Relaxed point defects in AgBS2 (I-42d)

Each is one defect in a periodic cell, named by the atoms that it adds and removes. Nearby atoms may have rearranged, and its site needn't be the most stable one. Unless it was free, the lattice is the bulk crystal's, which may come from another functional.

Sb in place of one S atom (Ag12B12S23Sb, charge +1), loosely relaxed in r2SCAN:
48
Lattice="-2.7494 -8.2482 4.2697 -8.2482 2.7494 4.2697 -8.2482 -2.7494 -4.2697" pbc="T T T"
B -11.003 -2.732 -2.111
B -5.46 -2.9 -1.976
S -9.577 -7.232 -1.273
S -12.388 -3.623 -1.077
S -4.098 -1.914 -1.067
S -9.654 -1.903 -0.97
S -6.82 -3.743 -0.867
Ag -10.972 -5.51 -0.045
B -13.712 -2.745 0.021
Ag -5.484 -0.07 -0.037
B -8.243 -2.795 0.068
Ag -5.512 -5.68 0.17
S -12.84 -6.847 1.017
S -14.612 -4.111 1.038
S -3.642 -4.132 1.015
Sb -9.337 -9.596 1.08
S -7.465 -6.959 1.113
S -9.154 -4.158 1.097
S -12.84 -1.407 1.106
S -7.363 -1.383 1.112
S -1.885 -1.357 1.076
Ag -16.389 -2.564 2.016
B -13.715 -5.467 2.079
B -8.272 -5.509 2.142
Ag -5.461 -2.766 2.151
Ag -10.948 -2.742 2.165
B -8.243 0.003 2.15
Ag -11.146 -8.166 2.322
S -15.083 -6.316 3.141
S -4.128 -6.34 3.148
S -12.353 -4.598 3.187
S -6.872 -4.645 3.18
S -9.591 -0.877 3.243
S -6.842 0.92 3.197
S -9.627 -6.383 3.271
B -16.491 -5.391 4.022
Ag -8.197 -2.78 4.246
Ag -13.796 -8.191 4.292
B -11 -5.48 4.284
B -5.495 -5.504 4.265
B -10.979 -0.012 4.283
S -11.876 -6.874 5.35
S -6.371 -6.868 5.336
S -10.11 -4.108 5.323
B -10.969 -2.695 6.343
Ag -13.752 -5.506 6.382
Ag -8.21 -5.449 6.398
Ag -11.144 -5.564 8.342

Sb in place of one S atom (Ag12B12S23Sb, charge +3), loosely relaxed in r2SCAN:
48
Lattice="-2.7494 -8.2482 4.2697 -8.2482 2.7494 4.2697 -8.2482 -2.7494 -4.2697" pbc="T T T"
B -11.022 -2.754 -2.156
S -9.622 -7.241 -1.184
S -12.372 -3.635 -1.06
S -4.15 -1.934 -1.103
S -9.611 -1.932 -1.038
S -6.869 -3.782 -0.919
Ag -11.016 -5.503 0.004
B -13.739 -2.772 0.014
Ag -11.004 -0.018 -0.013
Ag -5.489 -5.594 0.15
B -8.233 -2.789 0.092
S -3.638 -4.12 1.028
S -1.883 -1.37 1.006
Sb -9.356 -9.585 1.09
S -12.85 -6.858 1.097
S -7.371 -6.87 1.083
S -14.636 -4.125 1.064
S -9.143 -4.148 1.108
S -12.871 -1.388 1.063
S -7.336 -1.383 1.081
Ag -16.505 -2.635 2.028
Ag -5.48 -8.216 2.139
B -13.72 -5.451 2.123
Ag -11.002 -2.764 2.075
B -8.24 -0.012 2.122
B -8.229 -5.47 2.152
Ag -5.452 -2.758 2.172
B -13.703 -0.261 2.339
Ag -11.156 -8.168 2.403
S -9.598 -6.372 3.234
S -15.1 -6.312 3.223
S -4.089 -6.333 3.205
S -12.356 -4.563 3.197
S -6.847 -4.616 3.213
S -9.63 -0.904 3.164
S -6.85 0.89 3.184
Ag -8.225 -8.305 4.132
B -16.434 -5.299 4.086
Ag -8.221 -2.73 4.236
B -10.985 -5.472 4.281
B -5.502 -5.496 4.307
B -10.963 -0.045 4.256
S -11.88 -6.861 5.329
S -6.39 -6.885 5.331
S -10.077 -4.105 5.323
B -10.954 -2.717 6.341
Ag -8.201 -5.442 6.436
Ag -11.122 -5.563 8.309

Sb in place of one S atom (Ag12B12S23Sb, charge +2, atomic moments summing to 0.7 μB), loosely relaxed in r2SCAN:
48
Lattice="-2.7494 -8.2482 4.2697 -8.2482 2.7494 4.2697 -8.2482 -2.7494 -4.2697" pbc="T T T"
B -11 -2.727 -2.145
B -5.464 -2.945 -1.952
S -9.593 -7.207 -1.26
S -12.363 -3.61 -1.069
S -4.119 -1.911 -1.09
S -9.612 -1.903 -1.027
S -6.834 -3.768 -0.876
Ag -5.477 -0.059 -0.056
Ag -11 -5.507 -0.03
B -13.718 -2.745 0.009
B -8.231 -2.793 0.075
Ag -5.502 -5.641 0.184
S -14.62 -4.105 1.041
S -3.638 -4.116 1.008
S -1.887 -1.349 1.027
Sb -9.336 -9.602 1.073
S -7.431 -6.923 1.089
S -12.855 -6.838 1.059
S -9.154 -4.148 1.094
S -12.851 -1.395 1.09
S -7.35 -1.381 1.093
Ag -16.437 -2.571 1.996
Ag -5.481 -8.216 2.131
B -8.255 -5.484 2.138
B -13.722 -5.442 2.101
Ag -10.974 -2.749 2.133
B -8.242 0.001 2.125
Ag -5.439 -2.735 2.153
Ag -11.146 -8.154 2.36
S -15.103 -6.307 3.178
S -4.093 -6.318 3.178
S -12.36 -4.575 3.197
S -6.85 -4.626 3.174
S -9.604 -0.886 3.195
S -6.836 0.91 3.171
S -9.608 -6.37 3.252
B -16.482 -5.318 4.026
Ag -8.198 -2.759 4.228
B -10.972 -0.02 4.249
Ag -13.772 -8.231 4.27
B -10.992 -5.47 4.276
B -5.498 -5.486 4.282
S -11.881 -6.863 5.331
S -6.377 -6.862 5.327
S -10.089 -4.099 5.316
B -10.957 -2.691 6.325
Ag -8.2 -5.437 6.412
Ag -11.139 -5.562 8.296

Sb in place of one S atom (Ag26B26S51Sb, charge -1), relaxed in r2SCAN:
104
Lattice="-10.9976 5.4988 0 -8.2482 -8.2482 -4.2697 -2.7494 2.7494 12.8092" pbc="T T T"
Sb -17.573 -1.382 -3.191
S -15.59 -4.241 -3.131
B -11.001 -2.725 -2.114
Ag -13.876 -0.045 -2.138
Ag -8.331 -5.344 -1.99
B -16.47 -2.919 -1.989
S -4.078 -1.829 -1.056
S -12.378 1.829 -1.099
S -12.313 -3.647 -1.02
S -6.814 -3.523 -0.993
S -15.072 -1.982 -1.013
S -9.614 -1.835 -1.045
Ag -16.618 -0.115 -0.194
Ag -10.923 -5.528 -0.018
B -8.226 -2.694 0.032
Ag -11.028 0.005 0.01
B -13.745 2.712 -0.005
B -8.222 2.685 0.026
B -13.687 -2.781 0.055
Ag -5.481 -0.011 0.058
S -14.653 1.299 0.981
S -14.57 -4.141 1.128
S -9.095 -4.12 1.076
S -18.37 -1.414 1.117
S -12.829 -1.402 1.124
S -7.366 -1.353 1.132
S -9.139 1.341 1.074
S -3.561 1.356 1.06
S -12.853 4.056 1.084
Ag -5.438 -2.784 2.102
B -13.751 -0.005 2.126
B -2.71 -0.038 2.148
Ag -5.385 2.736 2.121
Ag -10.921 2.806 2.141
B -8.22 -5.502 2.159
Ag -16.465 -2.765 2.161
Ag -10.924 -2.742 2.177
B -8.242 0.023 2.174
S -12.32 -4.622 3.219
S -15.118 -0.883 3.212
S -4.118 -0.9 3.18
S -9.607 -0.846 3.249
S -17.843 0.884 3.208
S -12.376 0.914 3.155
S -6.83 0.901 3.202
S -9.578 -6.366 3.255
S -1.368 0.794 3.257
S -9.566 4.482 3.412
B -10.957 -5.485 4.304
Ag -13.763 -2.787 4.251
Ag -8.231 -2.754 4.268
B -16.482 0.005 4.29
B -11.034 0.027 4.259
B -5.462 0 4.26
Ag -13.72 2.763 4.253
B -10.999 5.424 4.338
Ag -8.156 2.62 4.429
S -11.916 -1.358 5.275
S -6.334 -1.365 5.302
S -15.573 1.376 5.329
S -4.58 1.373 5.339
S -10.109 -4.091 5.355
S -17.381 -1.34 5.393
S -10.175 1.372 5.359
S -11.917 4.107 5.426
Ag -8.136 0.152 6.3
B -16.488 -2.733 6.437
B -10.995 -2.669 6.375
Ag -13.752 -0.035 6.419
B -11.028 2.724 6.449
B -5.444 2.743 6.438
B -16.447 2.768 6.377
Ag -13.738 5.567 6.46
Ag -19.289 0.067 6.57
S -9.571 -1.719 7.301
S -12.38 -3.54 7.426
S -17.838 1.98 7.444
S -15.154 -1.833 7.538
S -12.37 1.814 7.519
S -6.817 1.888 7.53
S -15.077 3.624 7.451
S -9.611 3.616 7.48
B -8.233 -2.577 8.428
B -13.726 -2.716 8.54
B -13.755 2.713 8.545
Ag -16.636 0.05 8.569
Ag -10.941 -0.047 8.57
Ag -5.406 -0.01 8.552
B -8.233 2.768 8.565
Ag -10.949 5.483 8.577
S -12.866 -1.336 9.622
S -7.34 -1.267 9.579
S -14.665 1.372 9.629
S -9.12 1.417 9.625
S -3.582 1.372 9.629
S -12.864 4.09 9.578
S -7.353 4.143 9.638
B -8.215 0.074 10.684
Ag -11.005 2.772 10.672
Ag -5.436 2.769 10.7
B -13.721 5.441 10.673
S -12.32 6.283 11.703
S -9.587 4.58 11.762
Ag -2.867 2.607 12.683

Sb in place of one S atom (Ag26B26S51Sb, atomic moments summing to 0.6 μB), relaxed in r2SCAN:
104
Lattice="-10.9976 5.4988 0 -8.2482 -8.2482 -4.2697 -2.7494 2.7494 12.8092" pbc="T T T"
Sb -17.577 -1.377 -3.207
S -15.602 -4.21 -3.143
Ag -13.861 -0.031 -2.15
B -11.024 -2.725 -2.127
Ag -8.417 -5.393 -1.961
B -16.483 -2.924 -1.981
S -6.865 -3.588 -1.065
S -9.636 -1.85 -1.063
S -4.138 -1.848 -1.055
S -12.405 1.852 -1.107
S -12.357 -3.632 -1.047
S -15.111 -1.953 -1.026
Ag -16.554 -0.063 -0.119
Ag -10.981 -5.512 -0.026
B -13.722 -2.764 0.045
B -8.255 -2.724 0.006
Ag -11.038 0.015 -0.013
Ag -5.519 0.026 0.014
B -13.772 2.724 -0.015
B -8.246 2.721 0.03
S -14.666 1.332 1.005
S -3.587 1.361 1.039
S -14.602 -4.13 1.109
S -9.122 -4.131 1.054
S -18.371 -1.397 1.092
S -12.853 -1.383 1.094
S -7.375 -1.373 1.082
S -9.148 1.354 1.058
S -12.876 4.07 1.074
B -8.238 -5.498 2.145
Ag -5.478 -2.756 2.106
Ag -10.953 -2.735 2.142
B -13.766 0.003 2.119
B -8.258 0.008 2.136
B -2.732 -0.025 2.132
Ag -5.416 2.734 2.12
Ag -10.965 2.786 2.135
Ag -16.487 -2.754 2.159
S -9.599 -6.366 3.234
S -12.342 -4.611 3.203
S -15.133 -0.873 3.196
S -4.128 -0.889 3.17
S -9.624 -0.849 3.217
S -17.863 0.895 3.193
S -12.392 0.911 3.153
S -6.85 0.887 3.17
S -1.385 0.811 3.257
S -9.592 4.478 3.386
Ag -13.795 -2.783 4.234
Ag -8.249 -2.746 4.238
B -11.043 0.028 4.243
B -5.483 0 4.246
B -10.976 -5.476 4.282
B -16.501 0.011 4.268
Ag -13.738 2.758 4.252
B -11.002 5.435 4.334
Ag -8.172 2.614 4.405
S -10.107 -4.095 5.341
S -11.929 -1.362 5.251
S -6.36 -1.368 5.289
S -15.597 1.375 5.323
S -10.189 1.378 5.343
S -4.609 1.376 5.33
S -17.399 -1.347 5.351
S -11.93 4.123 5.412
B -11.001 -2.669 6.341
Ag -8.153 0.16 6.28
B -16.515 -2.723 6.417
Ag -13.748 -0.015 6.408
B -11.042 2.736 6.433
B -16.47 2.768 6.361
B -5.471 2.753 6.425
Ag -13.763 5.56 6.45
Ag -19.256 0.035 6.508
S -9.596 -1.712 7.297
S -12.406 -3.538 7.385
S -17.866 1.96 7.425
S -15.173 -1.83 7.513
S -12.388 1.843 7.514
S -6.842 1.89 7.517
S -15.109 3.635 7.452
S -9.63 3.621 7.469
B -8.239 -2.569 8.387
B -13.755 -2.713 8.521
Ag -10.981 -0.035 8.542
Ag -5.433 0.012 8.53
B -13.772 2.741 8.545
Ag -16.61 0.056 8.56
B -8.258 2.767 8.553
Ag -10.981 5.48 8.55
S -12.89 -1.334 9.597
S -7.356 -1.286 9.556
S -14.671 1.389 9.622
S -9.146 1.403 9.608
S -3.612 1.398 9.626
S -12.882 4.122 9.595
S -7.382 4.143 9.629
B -8.242 0.043 10.647
Ag -5.502 2.748 10.686
Ag -11.025 2.76 10.668
B -13.754 5.481 10.671
S -9.638 4.615 11.734
S -12.371 6.35 11.743
Ag -2.94 2.673 12.615
